Relaxed structures: F-43m CdSe(110) on P41212 SiO2(100)

4 cells of CdSe(110) on 3 of SiO2(100), with [1-10] along [011]; the film is strained by −0.7% and −2.9% in the plane and +1.8% along its normal. The learned potential PET-MAD placed the film on the substrate, for up to three pairs of terminations. DFT then relaxed up to 6 Å on each side of the interface, with the rest of the substrate held and the rest of the film rigid, and the same atoms of each slab alone.

The strained slab of F-43m CdSe(110) alone (44 Cd and 44 Se atoms), relaxed in r2SCAN+rVV10:
88
Lattice="4.9536 6.8552 0 -9.9073 6.8552 0 0 0 35.84" pbc="T T F"
Se 0.244 2.475 6.726
Se -4.71 5.902 6.726
Se 2.721 5.902 6.726
Se -2.233 9.33 6.726
Cd 0.017 0.025 7.481
Cd -4.937 3.453 7.481
Cd 2.494 3.453 7.482
Cd -2.46 6.88 7.482
Cd -0.816 3.198 9.001
Cd -5.77 6.625 9.001
Cd 1.661 6.625 9.001
Cd -3.293 10.053 9.001
Se -3.329 2.395 9.197
Se -8.283 5.822 9.197
Se -0.852 5.822 9.197
Se -5.806 9.25 9.197
Se 0.344 2.409 11.285
Se -4.61 5.837 11.285
Se 2.821 5.837 11.285
Se -2.133 9.265 11.285
Cd -4.579 3.209 11.376
Cd -9.533 6.636 11.376
Cd -2.102 6.636 11.376
Cd -7.056 10.064 11.376
Se -3.328 2.383 13.521
Cd -0.826 3.187 13.522
Se -8.282 5.811 13.521
Se -0.852 5.811 13.521
Cd -5.78 6.615 13.522
Cd 1.651 6.615 13.522
Se -5.805 9.238 13.521
Cd -3.303 10.042 13.522
Se 0.387 2.383 15.72
Cd -4.541 3.187 15.721
Se -4.567 5.811 15.72
Se 2.864 5.811 15.72
Cd -9.495 6.615 15.721
Cd -2.065 6.615 15.721
Se -2.09 9.238 15.72
Cd -7.018 10.042 15.721
Se -3.328 2.383 17.92
Cd -0.826 3.187 17.921
Se -8.282 5.811 17.92
Se -0.852 5.811 17.92
Cd -5.78 6.615 17.921
Cd 1.651 6.615 17.921
Se -5.805 9.238 17.92
Cd -3.303 10.042 17.921
Se 0.387 2.383 20.12
Cd -4.541 3.187 20.121
Se -4.567 5.811 20.12
Se 2.864 5.811 20.12
Cd -9.495 6.615 20.121
Cd -2.065 6.615 20.121
Se -2.09 9.238 20.12
Cd -7.018 10.042 20.121
Se -3.328 2.383 22.319
Cd -0.826 3.187 22.32
Se -8.282 5.811 22.319
Se -0.852 5.811 22.319
Cd -5.78 6.615 22.32
Cd 1.651 6.615 22.32
Se -5.805 9.238 22.319
Cd -3.303 10.042 22.32
Cd -4.586 3.206 24.462
Cd -9.54 6.634 24.462
Cd -2.109 6.634 24.462
Cd -7.063 10.062 24.462
Se 0.341 2.406 24.557
Se -4.613 5.833 24.557
Se 2.818 5.833 24.557
Se -2.136 9.261 24.557
Se -3.333 2.392 26.642
Se -8.286 5.82 26.642
Se -0.856 5.82 26.642
Se -5.809 9.248 26.642
Cd -0.824 3.197 26.84
Cd -5.778 6.624 26.84
Cd 1.653 6.624 26.84
Cd -3.301 10.052 26.84
Cd 0.007 0.019 28.354
Cd -4.947 3.446 28.354
Cd 2.484 3.446 28.354
Cd -2.47 6.874 28.354
Se 0.234 2.467 29.114
Se -4.72 5.895 29.114
Se 2.711 5.895 29.114
Se -2.243 9.323 29.114

The interface (44 Cd, 96 O, 44 Se and 48 Si atoms), relaxed in r2SCAN+rVV10:
232
Lattice="4.9536 6.8552 0 -9.9073 6.8552 0 0 0 57.6" pbc="T T F"
O -6.232 7.179 7.012
O -1.278 7.179 7.012
O 3.676 7.179 7.012
Si -5.951 7.031 8.489
Si -0.997 7.031 8.489
Si 3.956 7.031 8.489
O -9.335 6.581 8.959
O -4.381 6.581 8.959
O 0.573 6.581 8.959
O -6.78 5.717 9.272
O -1.826 5.717 9.272
O 3.128 5.717 9.272
O -1.304 1.395 9.559
Si -3.35 5.606 9.564
Si 1.604 5.606 9.564
O -6.258 8.251 9.559
O -1.305 8.251 9.559
Si -3.35 12.461 9.564
O -3.793 4.533 10.612
O 1.16 4.533 10.612
O -3.793 11.389 10.612
Si -1.573 1.703 11.097
Si -6.527 8.559 11.097
Si -1.573 8.559 11.097
O -8.092 8.934 11.332
O -3.138 8.934 11.332
O 1.815 8.934 11.332
O -0.68 2.967 11.578
O -5.633 9.822 11.578
O -0.68 9.822 11.578
Si -4.078 3.332 11.688
Si 0.876 3.332 11.688
Si -4.078 10.187 11.688
O -6.164 7.269 12.011
O -1.21 7.269 12.011
O 3.744 7.269 12.011
O -3.779 3.877 13.162
O 1.174 3.877 13.162
O -3.779 10.733 13.162
Si -5.918 6.855 13.558
Si -0.964 6.855 13.558
Si 3.989 6.855 13.558
O -4.385 6.405 13.768
O 0.569 6.405 13.768
O -4.385 13.261 13.768
O -6.862 5.591 13.896
O -1.908 5.591 13.896
O 3.046 5.591 13.896
Si -3.441 5.141 14.106
Si 1.512 5.141 14.106
Si -3.441 11.997 14.106
O -1.303 1.264 14.501
O -6.256 8.119 14.501
O -1.303 8.119 14.501
O -3.651 4.691 15.639
O 1.302 4.691 15.639
O -3.651 11.547 15.639
Si -1.512 1.714 16.035
Si -6.466 8.569 16.035
Si -1.513 8.569 16.035
O -3.046 2.164 16.244
O -7.999 9.019 16.244
O -3.046 9.019 16.244
O -0.569 2.978 16.373
O -5.523 9.833 16.373
O -0.569 9.833 16.373
Si -3.989 3.428 16.583
Si 0.964 3.428 16.583
Si -3.989 10.283 16.583
O -6.128 7.305 16.978
O -1.174 7.305 16.978
O 3.779 7.305 16.978
O -3.779 3.877 18.116
O 1.174 3.877 18.116
O -3.779 10.733 18.116
Si -5.918 6.855 18.511
Si -0.964 6.855 18.511
Si 3.989 6.855 18.511
O -4.385 6.405 18.721
O 0.569 6.405 18.721
O -4.385 13.261 18.721
O -6.862 5.591 18.849
O -1.908 5.591 18.849
O 3.046 5.591 18.849
Si -3.441 5.141 19.059
Si 1.512 5.141 19.059
Si -3.441 11.997 19.059
O -1.303 1.264 19.455
O -6.256 8.119 19.455
O -1.303 8.119 19.455
O -3.651 4.691 20.593
O 1.302 4.691 20.593
O -3.651 11.547 20.593
Si -1.512 1.714 20.988
Si -6.466 8.569 20.988
Si -1.513 8.569 20.988
O -3.046 2.164 21.198
O -7.999 9.019 21.198
O -3.046 9.019 21.198
O -0.569 2.978 21.326
O -5.523 9.833 21.326
O -0.569 9.833 21.326
Si -3.989 3.428 21.536
Si 0.964 3.428 21.536
Si -3.989 10.283 21.536
O -6.096 7.312 21.928
O -1.173 7.326 21.949
O 3.767 7.298 21.913
O 1.196 3.85 23.074
O -3.773 3.871 23.068
O -3.732 10.727 23.065
Si -0.874 6.809 23.441
Si 4.072 6.803 23.413
O -9.228 6.425 23.496
O 0.682 6.405 23.526
Si -5.854 6.859 23.458
O -4.297 6.435 23.639
O -1.817 5.53 23.731
O 3.155 5.507 23.724
O -6.767 5.566 23.768
Si 1.601 5.144 23.946
Si -3.371 5.151 23.953
Si -3.371 12.023 23.964
O -1.222 1.133 24.443
O -6.199 8.107 24.42
O -1.171 7.963 24.525
O -3.559 4.724 25.502
O 1.337 4.816 25.504
O -3.658 11.713 25.506
Si -1.467 1.715 25.927
Si -6.422 8.684 25.921
Si -1.528 8.692 25.909
O -3.049 9.191 25.856
O -3.036 2.115 25.994
O -0.564 3.048 26.085
O -7.978 9.129 26.071
O -5.519 9.996 26.139
O -0.506 9.907 26.186
Si 0.953 3.531 26.424
Si -3.891 3.416 26.454
Si -3.976 10.436 26.455
Se -6.077 7.01 27.415
Se 4.084 7.088 27.543
Cd -3.649 6.154 27.573
Se -1.302 7.319 27.755
O -3.555 3.937 27.915
O 1.043 4.004 27.954
O -3.699 10.699 27.981
Cd 1.915 5.924 28.37
Cd -2.299 9.518 29.054
Cd 0.64 2.095 29.266
Se -5.299 4.412 29.647
Cd -6.742 8.306 29.846
Se 1.127 6.541 30.847
Se -1.412 2.79 30.884
Se -4.217 9.063 30.854
Cd 0.938 9.274 30.948
Se -6.676 5.76 31.119
Cd -1.065 5.292 31.26
Cd -4.124 11.556 31.385
Se -7.566 9.52 33
Cd -0.175 2.046 33.142
Cd 2.148 5.258 33.133
Se -2.803 6.013 33.082
Cd -2.973 8.625 33.14
Se -5.29 13.066 33.12
Se -0.444 9.406 33.194
Cd -5.282 5.151 33.284
Se -1.569 2.711 35.325
Cd -1.594 5.334 35.326
Se -6.523 6.138 35.325
Se 0.908 6.138 35.325
Cd -6.548 8.762 35.326
Cd 0.882 8.762 35.326
Se -4.046 9.566 35.325
Cd -4.071 12.189 35.326
Cd -0.356 1.906 37.526
Cd -5.31 5.334 37.526
Cd 2.121 5.334 37.526
Se -2.807 6.138 37.525
Cd -2.833 8.762 37.526
Se -7.761 9.566 37.525
Se -0.331 9.566 37.525
Se -5.284 12.993 37.525
Se -1.569 2.711 39.725
Cd -1.594 5.334 39.726
Se -6.523 6.138 39.725
Se 0.908 6.138 39.725
Cd -6.548 8.762 39.726
Cd 0.882 8.762 39.726
Se -4.046 9.566 39.725
Cd -4.071 12.189 39.726
Cd -0.356 1.906 41.925
Cd -5.31 5.334 41.925
Cd 2.121 5.334 41.925
Se -2.807 6.138 41.924
Cd -2.833 8.762 41.925
Se -7.761 9.566 41.924
Se -0.331 9.566 41.924
Se -5.284 12.993 41.924
Se -1.569 2.711 44.124
Cd -1.594 5.334 44.125
Se -6.523 6.138 44.124
Se 0.908 6.138 44.124
Cd -6.548 8.762 44.125
Cd 0.882 8.762 44.125
Se -4.046 9.566 44.124
Cd -4.071 12.189 44.125
Cd -0.311 1.887 46.267
Cd -5.265 5.315 46.267
Cd 2.166 5.315 46.267
Cd -2.788 8.742 46.267
Se -2.761 6.115 46.361
Se -7.715 9.543 46.361
Se -0.285 9.543 46.361
Se -5.238 12.971 46.361
Se -1.565 2.701 48.446
Se -6.518 6.129 48.446
Se 0.912 6.129 48.446
Se -4.042 9.556 48.446
Cd -1.597 5.325 48.645
Cd -6.55 8.752 48.645
Cd 0.88 8.752 48.645
Cd -4.073 12.18 48.645
Cd 0.049 1.647 50.159
Cd -4.904 5.075 50.159
Cd 2.526 5.075 50.159
Cd -2.428 8.502 50.159
Se -2.655 6.054 50.919
Se -7.608 9.481 50.919
Se -0.178 9.481 50.919
Se -5.132 12.909 50.919
